Relaxed structures from a DFT study of these cases:
- N on O's site with added H near the interface of amorphous Al2O3 on bixbyite In2O3(001)
- N on O's site near the interface of amorphous Al2O3 on bixbyite In2O3(001)

They can include metastable forms and reference structures, such as a clean host or a free molecule. Learned potentials proposed many of the starting structures, and made any amorphous part.

A periodic cell (Al44In48NO137, net moment 1 μB), relaxed in r2SCAN:
230
Lattice="10.1571 0 0 0 10.1571 0 0 0 26.5713" pbc="T T T"
O 6.495 4.036 0.123
O 1.971 4.526 0.255
O 3.89 9.484 0.34
In 2.687 7.78 0.94
In 7.888 2.704 1.108
In 0.097 4.975 1.064
In 7.611 7.767 1.127
In 0.223 9.842 1.056
In 5.299 0.588 1.24
In 2.715 2.801 1.228
In 5.354 5.442 1.249
O 9.328 1.254 2.084
O 1.21 6.449 2.131
O 6.321 9.111 2.12
O 4.207 4.047 2.234
O 4.016 6.805 2.324
O 1.73 9.18 2.403
O 3.668 1.349 2.535
O 8.757 4.148 2.463
O 6.803 6.352 2.507
O 9.084 8.669 2.457
O 6.514 1.753 2.616
O 1.386 3.647 2.68
In 7.838 0.133 3.315
In 2.667 5.261 3.313
In 0.491 7.773 3.643
In 9.988 2.685 3.676
In 5.528 7.782 3.651
In 4.924 2.682 3.761
In 2.672 0.162 3.986
In 7.811 5.241 4.035
O 1.36 1.716 4.832
O 6.455 3.696 4.804
O 9.117 6.824 4.796
O 4.008 8.723 4.752
O 6.798 9.206 4.844
O 8.755 1.279 4.858
O 3.684 4.164 4.922
O 1.734 6.36 4.877
O 9.202 4.042 5.24
O 6.341 6.463 5.207
O 1.256 9.119 5.201
O 4.104 1.332 5.257
In 0.156 0.502 6.222
In 2.679 2.707 6.234
In 7.777 2.703 6.218
In 5.255 4.947 6.197
In 0.152 5.591 6.221
In 2.676 7.778 6.212
In 7.765 7.797 6.203
In 5.231 9.973 6.206
O 6.358 1.361 7.17
O 1.205 4.044 7.207
O 4.119 6.43 7.185
O 9.191 9.123 7.176
O 6.773 4.157 7.529
O 8.727 6.369 7.55
O 3.641 9.202 7.542
O 1.698 1.268 7.589
O 9.104 1.735 7.636
O 1.344 6.824 7.647
O 6.41 8.751 7.617
N 3.945 3.603 7.79
In 7.753 0.169 8.401
In 2.658 5.249 8.458
In 0.481 2.706 8.769
In 5.588 2.695 8.796
In 4.861 7.798 8.755
In 9.948 7.788 8.765
In 2.667 0.165 9.111
In 7.762 5.257 9.091
O 6.41 6.832 9.837
O 6.783 1.28 9.946
O 3.991 1.722 9.95
O 9.095 3.668 9.866
O 1.321 8.761 9.895
O 8.714 9.217 9.936
O 1.682 4.132 10.007
O 3.622 6.405 9.967
O 6.38 4.074 10.311
O 9.186 6.442 10.331
O 4.085 9.154 10.319
O 1.231 1.367 10.361
In 5.178 0.533 11.341
In 7.779 2.716 11.289
In 0.122 4.884 11.312
In 5.239 5.61 11.277
In 2.675 7.828 11.309
In 7.718 7.798 11.283
In 0.109 10.001 11.312
In 2.662 2.683 11.355
O 4.131 4.037 12.166
O 6.275 9.137 12.24
O 1.224 6.434 12.344
O 9.168 1.375 12.385
O 6.412 1.819 12.64
O 8.745 4.123 12.648
O 6.793 6.37 12.608
O 9.086 8.771 12.648
O 4.022 6.878 12.689
O 1.674 9.196 12.669
O 1.349 3.652 12.767
O 3.615 1.307 12.856
In 7.664 0.136 13.44
In 2.725 5.274 13.381
In 0.394 7.744 13.805
In 4.916 2.744 13.863
In 9.983 2.732 13.93
In 5.509 7.749 13.936
In 7.864 5.319 14.155
In 2.56 0.065 14.292
O 3.814 4.255 14.813
O 8.913 6.991 14.88
O 6.973 8.966 14.895
O 4.154 9.039 15.01
O 1.062 1.416 15.089
O 6.713 3.576 15.089
O 8.678 1.131 15.209
O 5.799 1.242 15.207
O 2.129 6.295 15.244
O 9.335 4.173 15.344
O 6.1 6.153 15.26
O 1.103 8.907 15.452
Al 7.248 2.006 15.79
Al 7.999 8.082 15.958
Al 4.779 0.135 16.096
Al 10.136 0.182 16.101
O 3.345 1.165 16.274
Al 6.03 4.746 16.263
Al 3.055 4.938 16.283
O 1.601 3.877 16.422
Al 1.917 2.096 16.73
Al 0.056 4.784 16.725
Al 1.678 7.32 16.662
O 9.136 9.07 16.934
O 4.631 4.096 17.121
O 0.119 6.516 17.205
O 7.467 4.878 17.395
O 7.067 7.605 17.365
O 0.631 1.086 17.538
O 7.304 2.064 17.557
O 2.862 6.135 17.634
O 5.582 9.895 17.588
O 1.471 8.515 18.025
O 9.768 3.943 18.322
Al 8.005 3.474 18.414
Al 7.597 6.321 18.406
Al 9.873 8.136 18.364
O 2.454 2.78 18.472
Al 4.175 3.203 18.56
Al 5.862 8.298 18.581
Al 6.52 0.814 18.716
O 4.15 8.003 18.985
Al 0.764 0.708 19.275
O 5.02 1.816 19.379
Al 1.1 3.592 19.357
Al 3.378 6.232 19.391
O 6.212 6.594 19.402
Al 2.604 8.721 19.355
O 8.907 6.953 19.453
O 6.825 9.407 19.605
O 9.751 9.535 19.616
O 6.937 3.912 19.721
O 4.291 4.57 19.657
O 2.466 0.273 19.767
O 7.728 1.449 20.036
O 0.311 2.194 20.173
O 1.885 4.872 20.271
O 2.114 7.323 20.296
Al 5.951 5.316 20.597
Al 8.245 9.837 20.661
Al 3.945 1.019 20.771
Al 6.5 2.569 20.913
O 4.3 6.269 21.216
Al 8.576 6.787 21.256
Al 3.698 4.25 21.422
O 3.114 2.483 21.512
Al 9.276 2.273 21.563
Al 1.67 6.171 21.638
O 5.55 1.227 21.732
O 7.318 5.68 21.736
O 5.457 3.948 21.788
O 7.91 8.375 21.799
O 3.752 9.503 21.771
O 9.18 0.543 22.018
O 10.061 6.122 22.004
O 7.77 2.954 22.103
Al 4.002 7.727 22.193
O 0.162 3.394 22.506
O 2.514 4.684 22.709
Al 1.843 2.862 22.814
O 1.505 0.979 22.938
O 2.41 7.36 22.859
Al 6.948 4.242 23.081
Al 2.949 0.005 23.199
Al 6.956 8.301 23.341
Al 0.019 0.084 23.396
Al 9.965 4.96 23.402
Al 5.747 1.195 23.476
O 5.232 7.749 23.488
O 0.124 8.579 23.948
O 6.916 10.029 23.977
O 4.124 0.93 24.12
O 6.179 2.738 24.162
O 8.442 4.675 24.169
O 6.134 5.399 24.165
O 7.962 7.381 24.433
Al 1.769 7.715 24.536
O 1.681 3.151 24.597
O 0.864 5.881 24.561
O 2.508 9.363 24.655
O 9.509 1.064 24.777
Al 4.845 6.372 24.885
Al 2.344 4.875 25.135
O 4.126 4.599 25.31
Al 7.501 5.801 25.259
Al 7.942 0.363 25.37
O 3.149 6.824 25.441
Al 9.464 7.779 25.387
Al 0.486 2.26 25.569
Al 5.286 3.283 25.572
Al 3.245 0.485 25.746
O 6.035 6.746 26.284
O 0.891 8.083 26.319
O 8.626 9.157 26.299
O 4.237 2.022 26.428
O 1.609 1.18 26.525
O 6.96 1.184 26.513
O 9.607 3.236 26.548
O 8.806 6.348 26.537

A periodic cell (Al44In48NO137, charge +1), relaxed in r2SCAN:
230
Lattice="10.1571 0 0 0 10.1571 0 0 0 26.5713" pbc="T T T"
O 6.477 4.003 0.154
O 1.987 4.514 0.268
O 3.889 9.473 0.349
In 2.692 7.761 0.936
In 0.101 4.971 1.042
In 0.228 9.825 1.048
In 7.894 2.69 1.108
In 7.606 7.753 1.111
In 5.301 0.58 1.239
In 2.723 2.783 1.239
In 5.347 5.417 1.256
O 9.335 1.237 2.084
O 1.214 6.421 2.141
O 6.321 9.098 2.112
O 4.206 4.038 2.301
O 4.015 6.783 2.332
O 1.73 9.157 2.406
O 8.781 4.131 2.458
O 6.806 6.339 2.501
O 9.081 8.648 2.455
O 3.674 1.326 2.558
O 6.514 1.736 2.63
O 1.41 3.619 2.697
In 7.838 0.115 3.291
In 2.666 5.227 3.331
In 0.492 7.75 3.629
In 5.523 7.779 3.625
In 10.008 2.662 3.664
In 4.92 2.642 3.788
In 2.659 0.132 3.991
In 7.84 5.238 4.005
O 8.75 1.263 4.843
O 1.359 1.682 4.844
O 6.468 3.699 4.779
O 9.131 6.804 4.803
O 4.004 8.682 4.77
O 6.799 9.202 4.839
O 1.745 6.316 4.886
O 3.683 4.089 5.052
O 9.217 4.027 5.235
O 6.352 6.483 5.184
O 1.245 9.073 5.207
O 4.093 1.294 5.292
In 5.292 4.974 6.133
In 0.11 0.462 6.185
In 7.793 2.692 6.172
In 0.161 5.565 6.228
In 2.665 7.724 6.215
In 7.771 7.79 6.183
In 5.229 9.935 6.193
In 2.675 2.62 6.318
O 6.37 1.35 7.138
O 1.228 4.023 7.223
O 4.097 6.3 7.24
O 9.163 9.111 7.185
O 6.77 4.191 7.489
O 8.721 6.363 7.55
O 3.617 9.147 7.543
O 1.565 1.199 7.57
O 6.387 8.732 7.612
O 9.044 1.736 7.652
O 1.339 6.795 7.667
N 3.755 3.214 8.226
In 7.724 0.15 8.401
In 2.649 5.19 8.514
In 5.746 2.74 8.709
In 4.837 7.795 8.749
In 0.433 2.704 8.769
In 9.936 7.781 8.76
In 2.571 0.146 9.041
In 7.75 5.286 9.091
O 3.641 2.135 9.402
O 6.382 6.854 9.849
O 9.042 3.662 9.866
O 1.29 8.758 9.901
O 8.685 9.235 9.946
O 6.641 1.262 9.954
O 1.576 4.181 10.04
O 3.599 6.467 9.976
O 6.37 4.088 10.298
O 9.155 6.458 10.336
O 4.032 9.335 10.3
O 1.22 1.369 10.368
In 2.595 2.741 11.327
In 7.754 2.729 11.305
In 0.067 4.914 11.346
In 5.221 5.627 11.281
In 7.712 7.798 11.303
In 2.656 7.87 11.323
In 0.086 10.011 11.323
In 5.202 0.504 11.421
O 4.1 4.046 12.129
O 1.202 6.461 12.349
O 6.277 9.115 12.271
O 9.137 1.383 12.382
O 6.401 1.825 12.648
O 6.776 6.362 12.614
O 3.614 1.33 12.73
O 8.712 4.127 12.66
O 4.007 6.9 12.68
O 9.081 8.776 12.659
O 1.661 9.224 12.67
O 1.319 3.672 12.782
In 2.699 5.296 13.381
In 7.673 0.127 13.476
In 0.386 7.75 13.831
In 9.964 2.74 13.946
In 4.901 2.762 13.859
In 5.497 7.736 13.96
In 7.845 5.323 14.178
In 2.545 0.084 14.288
O 3.782 4.247 14.79
O 8.893 6.999 14.881
O 6.957 8.964 14.916
O 4.148 9.066 14.97
O 1.049 1.421 15.077
O 6.694 3.582 15.089
O 8.668 1.138 15.211
O 5.792 1.245 15.181
O 2.134 6.308 15.243
O 6.07 6.143 15.271
O 9.317 4.178 15.35
O 1.099 8.921 15.451
Al 7.233 2.014 15.792
Al 7.994 8.086 15.976
Al 4.777 0.139 16.083
Al 10.134 0.18 16.11
O 3.337 1.178 16.225
Al 6.029 4.744 16.288
Al 3.048 4.931 16.282
O 1.587 3.878 16.409
Al 1.913 2.103 16.731
Al 0.042 4.779 16.737
Al 1.678 7.305 16.683
O 9.133 9.073 16.939
O 4.615 4.085 17.109
O 0.111 6.512 17.2
O 7.467 4.872 17.404
O 7.062 7.595 17.372
O 0.635 1.085 17.536
O 7.285 2.066 17.552
O 2.854 6.122 17.637
O 5.571 9.894 17.577
O 1.467 8.509 18.029
O 9.765 3.936 18.327
Al 8.002 3.46 18.43
Al 7.595 6.315 18.42
Al 9.869 8.137 18.376
O 2.45 2.782 18.461
Al 4.171 3.202 18.564
Al 5.854 8.292 18.586
Al 6.506 0.812 18.715
O 4.141 7.995 18.979
Al 0.763 0.707 19.279
O 5.009 1.81 19.374
Al 1.099 3.589 19.365
Al 3.374 6.226 19.398
O 6.208 6.593 19.41
Al 2.6 8.717 19.363
O 8.909 6.95 19.459
O 6.816 9.408 19.601
O 9.746 9.537 19.615
O 6.932 3.914 19.726
O 4.292 4.567 19.657
O 2.464 0.271 19.766
O 7.721 1.452 20.023
O 0.31 2.192 20.176
O 1.89 4.866 20.278
O 2.107 7.317 20.298
Al 5.949 5.316 20.607
Al 8.238 9.837 20.659
Al 3.943 1.014 20.774
Al 6.502 2.568 20.918
O 4.297 6.265 21.218
Al 8.578 6.784 21.265
Al 3.697 4.244 21.426
O 3.113 2.478 21.512
Al 9.284 2.271 21.576
Al 1.671 6.166 21.645
O 5.551 1.223 21.731
O 7.317 5.678 21.743
O 5.457 3.944 21.793
O 7.907 8.374 21.797
O 3.752 9.496 21.773
O 9.177 0.539 22.017
O 10.063 6.116 22.011
O 7.774 2.95 22.104
Al 4.005 7.721 22.2
O 0.169 3.387 22.518
O 2.518 4.675 22.719
Al 1.849 2.854 22.823
O 1.506 0.971 22.942
O 2.413 7.351 22.864
Al 6.95 4.236 23.085
Al 2.95 10.154 23.203
Al 6.955 8.299 23.339
Al 0.019 0.075 23.393
Al 9.971 4.953 23.408
Al 5.746 1.188 23.476
O 5.234 7.74 23.495
O 0.13 8.57 23.949
O 6.915 10.024 23.979
O 4.125 0.924 24.126
O 6.184 2.729 24.168
O 8.445 4.67 24.171
O 6.136 5.389 24.173
O 7.964 7.381 24.431
Al 1.774 7.705 24.538
O 1.691 3.138 24.608
O 0.87 5.869 24.572
O 2.512 9.352 24.659
O 9.512 1.052 24.779
Al 4.849 6.364 24.892
Al 2.35 4.86 25.141
Al 7.509 5.805 25.247
O 4.133 4.591 25.326
Al 7.943 0.354 25.369
O 3.154 6.816 25.45
Al 9.468 7.773 25.384
Al 0.491 2.244 25.57
Al 5.287 3.269 25.577
Al 3.245 0.471 25.749
O 6.041 6.73 26.293
O 0.893 8.07 26.326
O 8.629 9.147 26.3
O 4.237 2.01 26.441
O 1.612 1.167 26.535
O 6.966 1.169 26.522
O 9.612 3.224 26.549
O 8.811 6.338 26.531

A periodic cell (Al44In48NO137, charge +1), relaxed in r2SCAN:
230
Lattice="10.1571 0 0 0 10.1571 0 0 0 26.5713" pbc="T T T"
O 6.578 4.004 0.118
O 1.975 4.542 0.195
O 3.877 9.406 0.32
In 2.66 7.715 0.901
In 0.099 4.946 0.979
In 0.214 9.788 1.05
In 7.897 2.655 1.116
In 7.583 7.712 1.109
In 5.282 0.519 1.223
In 2.719 2.794 1.152
In 5.302 5.378 1.155
O 9.321 1.202 2.095
O 1.187 6.396 2.128
O 6.302 9.058 2.123
O 4.212 3.988 2.205
O 3.991 6.754 2.294
O 8.796 4.118 2.438
O 9.056 8.619 2.447
O 1.717 9.127 2.41
O 3.654 1.297 2.523
O 6.759 6.29 2.481
O 6.504 1.683 2.603
O 1.411 3.587 2.641
In 7.826 0.086 3.308
In 2.661 5.211 3.264
In 10.002 2.654 3.639
In 0.469 7.733 3.603
In 5.494 7.727 3.619
In 4.91 2.613 3.71
In 2.639 0.166 3.971
In 7.841 5.218 3.966
O 6.525 3.597 4.706
O 9.109 6.8 4.79
O 3.981 8.683 4.764
O 6.765 9.176 4.845
O 8.765 1.234 4.853
O 1.357 1.732 4.858
O 3.702 4.116 4.863
O 1.74 6.316 4.882
O 9.22 4.014 5.214
O 6.326 6.439 5.197
O 1.208 9.119 5.176
O 4.07 1.333 5.308
In 5.397 4.773 6.051
In 2.569 7.798 6.15
In 0.161 0.505 6.227
In 7.82 2.644 6.198
In 2.668 2.805 6.231
In 0.121 5.563 6.209
In 7.752 7.784 6.189
In 5.211 9.942 6.199
O 6.305 1.366 7.174
O 9.165 9.124 7.172
O 1.17 4.044 7.268
O 6.894 4.092 7.502
O 4.26 5.774 7.456
O 3.622 8.998 7.546
O 1.773 1.3 7.58
O 8.733 6.379 7.551
O 1.342 6.84 7.63
O 6.371 8.718 7.623
O 9.122 1.692 7.65
N 4.015 4.068 7.809
In 7.711 0.17 8.408
In 2.437 5.296 8.632
In 0.456 2.671 8.808
In 5.581 2.803 8.786
In 4.87 7.779 8.838
In 9.916 7.817 8.771
In 2.67 0.157 9.103
In 7.773 5.258 9.087
O 6.769 1.329 9.926
O 3.986 1.787 9.87
O 9.087 3.675 9.885
O 6.412 6.832 9.87
O 1.308 8.769 9.888
O 8.69 9.232 9.943
O 3.572 6.46 10
O 1.611 4.107 10.097
O 6.383 4.113 10.32
O 9.185 6.452 10.333
O 4.077 9.201 10.316
O 1.245 1.354 10.361
In 5.188 0.582 11.314
In 7.776 2.734 11.296
In 5.238 5.625 11.315
In 7.718 7.809 11.316
In 0.093 10.012 11.324
In 2.652 2.68 11.383
In 0.08 4.902 11.382
In 2.661 7.875 11.352
O 4.109 4.059 12.168
O 6.266 9.169 12.224
O 9.164 1.395 12.384
O 1.213 6.459 12.363
O 6.399 1.851 12.623
O 6.793 6.388 12.636
O 8.723 4.133 12.688
O 4.017 6.901 12.701
O 9.085 8.784 12.663
O 1.664 9.235 12.675
O 3.615 1.331 12.84
O 1.344 3.664 12.808
In 7.651 0.165 13.437
In 2.71 5.295 13.408
In 0.396 7.764 13.839
In 4.918 2.783 13.858
In 9.971 2.752 13.969
In 5.494 7.773 13.957
In 7.866 5.342 14.204
In 2.541 0.113 14.303
O 3.86 4.318 14.829
O 8.919 7.009 14.914
O 6.967 8.988 14.879
O 4.144 9.095 15.01
O 1.062 1.459 15.121
O 6.716 3.605 15.084
O 8.675 1.157 15.201
O 5.803 1.285 15.172
O 6.093 6.179 15.285
O 2.118 6.329 15.25
O 9.353 4.198 15.393
O 1.103 8.956 15.448
Al 7.251 2.038 15.792
Al 7.99 8.117 15.952
Al 4.767 0.211 16.073
Al 10.136 0.213 16.12
O 3.341 1.23 16.299
Al 6.007 4.751 16.267
Al 3.092 4.985 16.305
O 1.636 3.933 16.46
Al 1.724 7.36 16.682
Al 1.906 2.145 16.781
Al 0.08 4.811 16.779
O 9.122 9.095 16.928
O 4.629 4.101 17.16
O 0.181 6.542 17.256
O 7.041 7.644 17.349
O 7.468 4.894 17.382
O 5.642 9.992 17.52
O 0.606 1.126 17.562
O 7.325 2.11 17.551
O 3.035 6.257 17.599
O 1.443 8.586 17.995
Al 9.846 8.139 18.344
Al 8.02 3.51 18.431
O 9.79 3.99 18.392
Al 7.467 6.327 18.391
O 2.417 2.824 18.535
Al 5.867 8.436 18.478
Al 4.143 3.231 18.607
Al 6.528 0.875 18.708
O 4.184 8.226 18.947
O 5.947 6.508 19.233
Al 0.727 0.72 19.298
Al 3.794 6.421 19.305
Al 2.579 8.768 19.308
O 4.999 1.827 19.379
O 8.776 6.973 19.425
Al 1.092 3.597 19.491
O 6.826 9.431 19.569
O 9.732 9.521 19.63
O 6.901 3.932 19.705
O 4.201 4.589 19.715
O 2.425 0.291 19.787
O 7.702 1.464 20.02
O 2.188 7.257 20.113
O 0.272 2.186 20.222
O 1.82 4.723 20.646
Al 5.901 5.291 20.604
Al 8.215 9.872 20.659
Al 3.939 1.013 20.773
Al 6.502 2.574 20.915
O 4.381 6.354 21.197
Al 8.504 6.829 21.234
Al 1.554 6.319 21.448
O 3.099 2.433 21.537
Al 3.629 4.225 21.503
O 5.56 1.213 21.728
Al 9.325 2.291 21.659
O 7.257 5.724 21.689
O 5.445 3.933 21.784
O 7.856 8.408 21.791
O 3.739 9.484 21.764
O 10 6.172 21.949
O 9.147 0.55 22.038
O 7.794 2.994 22.08
Al 4.006 7.728 22.216
O 0.23 3.394 22.601
O 2.361 7.303 22.746
O 1.476 0.934 22.946
Al 1.915 2.803 22.933
Al 6.911 4.23 23.073
O 2.823 4.468 23.09
Al 2.927 10.139 23.182
Al 6.928 8.301 23.345
Al 10.152 0.04 23.394
Al 9.948 4.984 23.366
Al 5.718 1.175 23.474
O 5.21 7.755 23.524
O 0.112 8.53 23.925
O 6.888 10.016 23.986
O 4.095 0.901 24.114
O 8.42 4.686 24.122
O 6.102 5.385 24.149
O 6.167 2.72 24.153
O 7.946 7.368 24.415
O 0.879 5.84 24.499
Al 1.749 7.631 24.471
O 2.511 9.28 24.611
O 1.728 2.994 24.709
O 9.489 1.002 24.785
Al 4.857 6.376 24.895
Al 2.436 4.783 25.025
Al 7.49 5.78 25.238
O 3.147 6.766 25.342
Al 7.918 0.325 25.375
Al 9.449 7.753 25.374
Al 0.472 2.164 25.595
Al 5.343 3.219 25.622
O 4.228 4.598 25.58
Al 3.223 0.409 25.73
O 6.057 6.746 26.275
O 0.882 8.03 26.302
O 8.61 9.119 26.303
O 4.245 1.948 26.428
O 6.937 1.158 26.507
O 9.604 3.168 26.548
O 8.805 6.315 26.507
O 1.592 1.075 26.552

A periodic cell (Al44In48NO137, charge +1), relaxed in r2SCAN:
230
Lattice="10.1571 0 0 0 10.1571 0 0 0 26.5713" pbc="T T T"
O 6.636 4.084 0.061
O 2.04 4.529 0.172
O 3.897 9.401 0.317
In 2.652 7.732 0.927
In 0.137 4.95 1.021
In 7.919 2.687 1.133
In 0.214 9.79 1.062
In 2.74 2.774 1.185
In 5.311 5.404 1.183
In 7.609 7.718 1.152
In 5.288 0.53 1.251
O 9.329 1.221 2.077
O 1.204 6.414 2.114
O 6.321 9.076 2.128
O 4.234 3.995 2.211
O 3.998 6.762 2.294
O 1.727 9.131 2.4
O 3.671 1.313 2.525
O 8.79 4.136 2.461
O 6.766 6.296 2.497
O 9.082 8.633 2.462
O 6.522 1.723 2.606
O 1.398 3.624 2.611
In 7.839 0.105 3.322
In 2.672 5.231 3.295
In 0.491 7.739 3.646
In 5.516 7.732 3.648
In 10.01 2.669 3.663
In 4.936 2.65 3.755
In 2.673 0.137 3.976
In 7.805 5.209 4.029
O 4.01 8.698 4.74
O 8.768 1.26 4.848
O 1.373 1.708 4.818
O 6.46 3.666 4.809
O 9.109 6.795 4.792
O 6.798 9.165 4.839
O 3.682 4.14 4.886
O 1.735 6.338 4.862
O 9.221 4.02 5.232
O 6.331 6.419 5.218
O 1.258 9.103 5.194
O 4.108 1.309 5.251
In 0.164 0.49 6.216
In 2.697 2.69 6.232
In 7.796 2.684 6.212
In 5.249 4.904 6.223
In 0.158 5.572 6.22
In 2.676 7.767 6.202
In 7.767 7.773 6.206
In 5.242 9.954 6.198
O 6.367 1.351 7.159
O 1.234 4.033 7.206
O 4.126 6.44 7.179
O 9.195 9.112 7.169
O 6.828 4.149 7.532
O 3.645 9.192 7.534
O 1.71 1.264 7.577
O 9.122 1.725 7.634
O 8.745 6.362 7.551
O 1.353 6.811 7.64
O 6.418 8.743 7.614
N 4.014 3.657 7.714
In 7.762 0.164 8.398
In 2.68 5.245 8.458
In 0.491 2.706 8.77
In 5.611 2.707 8.779
In 4.872 7.806 8.758
In 9.961 7.79 8.763
In 2.672 0.168 9.1
In 7.779 5.266 9.101
O 6.424 6.843 9.841
O 6.794 1.294 9.935
O 3.999 1.754 9.916
O 9.115 3.678 9.873
O 1.333 8.767 9.888
O 8.729 9.225 9.935
O 1.696 4.142 10.005
O 3.635 6.42 9.966
O 6.388 4.086 10.309
O 9.2 6.452 10.334
O 4.092 9.182 10.314
O 1.251 1.376 10.354
In 5.194 0.555 11.329
In 7.798 2.734 11.289
In 0.14 4.901 11.32
In 5.257 5.629 11.285
In 2.682 7.844 11.31
In 7.732 7.811 11.289
In 0.119 10.014 11.31
In 2.668 2.704 11.354
O 4.135 4.062 12.171
O 6.285 9.16 12.23
O 1.238 6.455 12.348
O 9.186 1.396 12.384
O 6.421 1.84 12.621
O 6.807 6.389 12.618
O 8.763 4.144 12.662
O 4.032 6.904 12.69
O 9.098 8.786 12.652
O 1.684 9.219 12.664
O 3.624 1.338 12.843
O 1.369 3.675 12.781
In 7.678 0.162 13.43
In 2.737 5.301 13.398
In 4.933 2.787 13.84
In 0.409 7.763 13.813
In 9.992 2.763 13.945
In 5.508 7.779 13.938
In 7.887 5.344 14.173
In 2.548 0.108 14.284
O 3.893 4.341 14.834
O 8.934 7.011 14.905
O 6.975 8.996 14.878
O 4.152 9.1 15.008
O 1.071 1.458 15.113
O 6.73 3.611 15.069
O 8.684 1.157 15.203
O 5.804 1.299 15.18
O 2.116 6.325 15.249
O 6.123 6.196 15.274
O 9.363 4.196 15.383
O 1.107 8.949 15.446
Al 7.261 2.044 15.784
Al 7.989 8.108 15.943
Al 4.768 0.219 16.07
Al 10.135 0.212 16.11
Al 6 4.757 16.235
O 3.346 1.234 16.316
Al 3.093 4.997 16.3
O 1.644 3.934 16.459
Al 1.714 7.375 16.665
Al 1.906 2.143 16.771
Al 0.086 4.815 16.768
O 9.122 9.091 16.925
O 4.635 4.114 17.162
O 0.178 6.545 17.257
O 7.456 4.899 17.373
O 7.036 7.653 17.352
O 5.637 10 17.525
O 0.604 1.127 17.557
O 7.329 2.115 17.551
O 3.033 6.267 17.598
O 1.435 8.588 17.997
Al 9.838 8.135 18.34
Al 8.015 3.525 18.419
O 9.788 3.995 18.386
Al 7.452 6.328 18.384
O 2.413 2.825 18.539
Al 5.862 8.446 18.476
Al 4.139 3.235 18.597
Al 6.534 0.88 18.703
O 4.181 8.23 18.957
O 5.94 6.511 19.241
Al 0.722 0.719 19.29
Al 3.789 6.425 19.298
Al 2.572 8.767 19.307
O 5.006 1.843 19.39
O 8.76 6.966 19.431
Al 1.084 3.596 19.483
O 6.823 9.436 19.572
O 9.727 9.52 19.633
O 6.909 3.945 19.712
O 4.193 4.592 19.713
O 2.421 0.291 19.788
O 7.702 1.466 20.029
O 2.182 7.258 20.12
O 0.265 2.184 20.221
Al 5.885 5.29 20.602
O 1.806 4.72 20.653
Al 8.211 9.87 20.66
Al 3.928 1.014 20.771
Al 6.485 2.571 20.904
O 4.37 6.35 21.206
Al 8.48 6.823 21.236
Al 1.53 6.318 21.449
O 3.086 2.432 21.538
Al 3.61 4.228 21.494
Al 9.298 2.288 21.643
O 5.548 1.209 21.731
O 7.223 5.73 21.724
O 5.427 3.929 21.782
O 7.848 8.405 21.8
O 3.727 9.483 21.772
O 9.132 0.55 22.047
O 9.973 6.162 21.953
O 7.772 2.995 22.079
Al 3.981 7.728 22.212
O 0.201 3.39 22.604
O 2.336 7.303 22.751
Al 1.891 2.798 22.92
O 1.462 0.929 22.951
Al 6.877 4.219 23.068
O 2.812 4.467 23.086
Al 2.915 10.14 23.189
Al 10.135 0.044 23.404
Al 9.905 4.976 23.372
Al 6.938 8.303 23.359
Al 5.712 1.17 23.473
O 5.205 7.769 23.525
O 0.076 8.53 23.934
O 6.887 10.018 24.003
O 4.093 0.892 24.122
O 6.155 2.722 24.147
O 8.365 4.684 24.129
O 6.022 5.363 24.18
O 7.905 7.326 24.439
O 0.856 5.82 24.497
Al 1.721 7.632 24.482
O 2.501 9.275 24.616
O 1.724 2.993 24.695
O 9.488 1.013 24.804
Al 4.857 6.489 24.899
Al 2.43 4.778 24.972
Al 7.454 5.718 25.323
O 3.136 6.747 25.319
Al 7.913 0.342 25.393
Al 9.416 7.741 25.386
Al 0.486 2.167 25.603
Al 5.38 3.188 25.648
O 4.233 4.566 25.585
Al 3.23 0.403 25.736
O 6.034 6.766 26.288
O 0.873 8.018 26.291
O 8.592 9.124 26.311
O 4.264 1.947 26.439
O 6.931 1.226 26.495
O 8.797 6.309 26.534
O 1.607 1.08 26.556
O 9.64 3.208 26.551
